Relaxed structures: MnPt7Si2

A uniaxial stress strained MnPt7Si2 along [001]. Positive strain is tensile. Indices refer to the conventional cell of the ordered crystal (I4/mmm). The atoms and the rest of the lattice relaxed, so that the only stress is the imposed one.

MnPt7Si2 (I4/mmm), -1% uniaxial strain along [001], spin-polarized, relaxed in PBEsol (VASP):
{"group": "I4/mmm", "cell": {"a": 3.943, "c": 19.261}, "sites": [["Mn", "2a", 0, 0, 0], ["Pt", "2b", 0, 0, 0.5], ["Pt", "4d", 0, 0.5, 0.25], ["Pt", "8g", 0, 0.5, 0.1011], ["Si", "4e", 0, 0, 0.326]]}

MnPt7Si2 (I4/mmm), -2% uniaxial strain along [001], spin-polarized, relaxed in PBEsol (VASP):
{"group": "I4/mmm", "cell": {"a": 3.958, "c": 19.066}, "sites": [["Mn", "2a", 0, 0, 0], ["Pt", "2b", 0, 0, 0.5], ["Pt", "4d", 0, 0.5, 0.25], ["Pt", "8g", 0, 0.5, 0.101], ["Si", "4e", 0, 0, 0.3261]]}

MnPt7Si2 (I4/mmm), -3% uniaxial strain along [001], spin-polarized, relaxed in PBEsol (VASP):
{"group": "I4/mmm", "cell": {"a": 3.973, "c": 18.872}, "sites": [["Mn", "2a", 0, 0, 0], ["Pt", "2b", 0, 0, 0.5], ["Pt", "4d", 0, 0.5, 0.25], ["Pt", "8g", 0, 0.5, 0.1009], ["Si", "4e", 0, 0, 0.3263]]}

MnPt7Si2 (I4/mmm), -3% uniaxial strain along [001], other dimensions held, spin-polarized, relaxed in PBEsol (VASP):
{"group": "I4/mmm", "cell": {"a": 3.929, "c": 18.872}, "sites": [["Mn", "2a", 0, 0, 0], ["Pt", "2b", 0, 0, 0.5], ["Pt", "4d", 0, 0.5, 0.25], ["Pt", "8g", 0, 0.5, 0.101], ["Si", "4e", 0, 0, 0.3261]]}
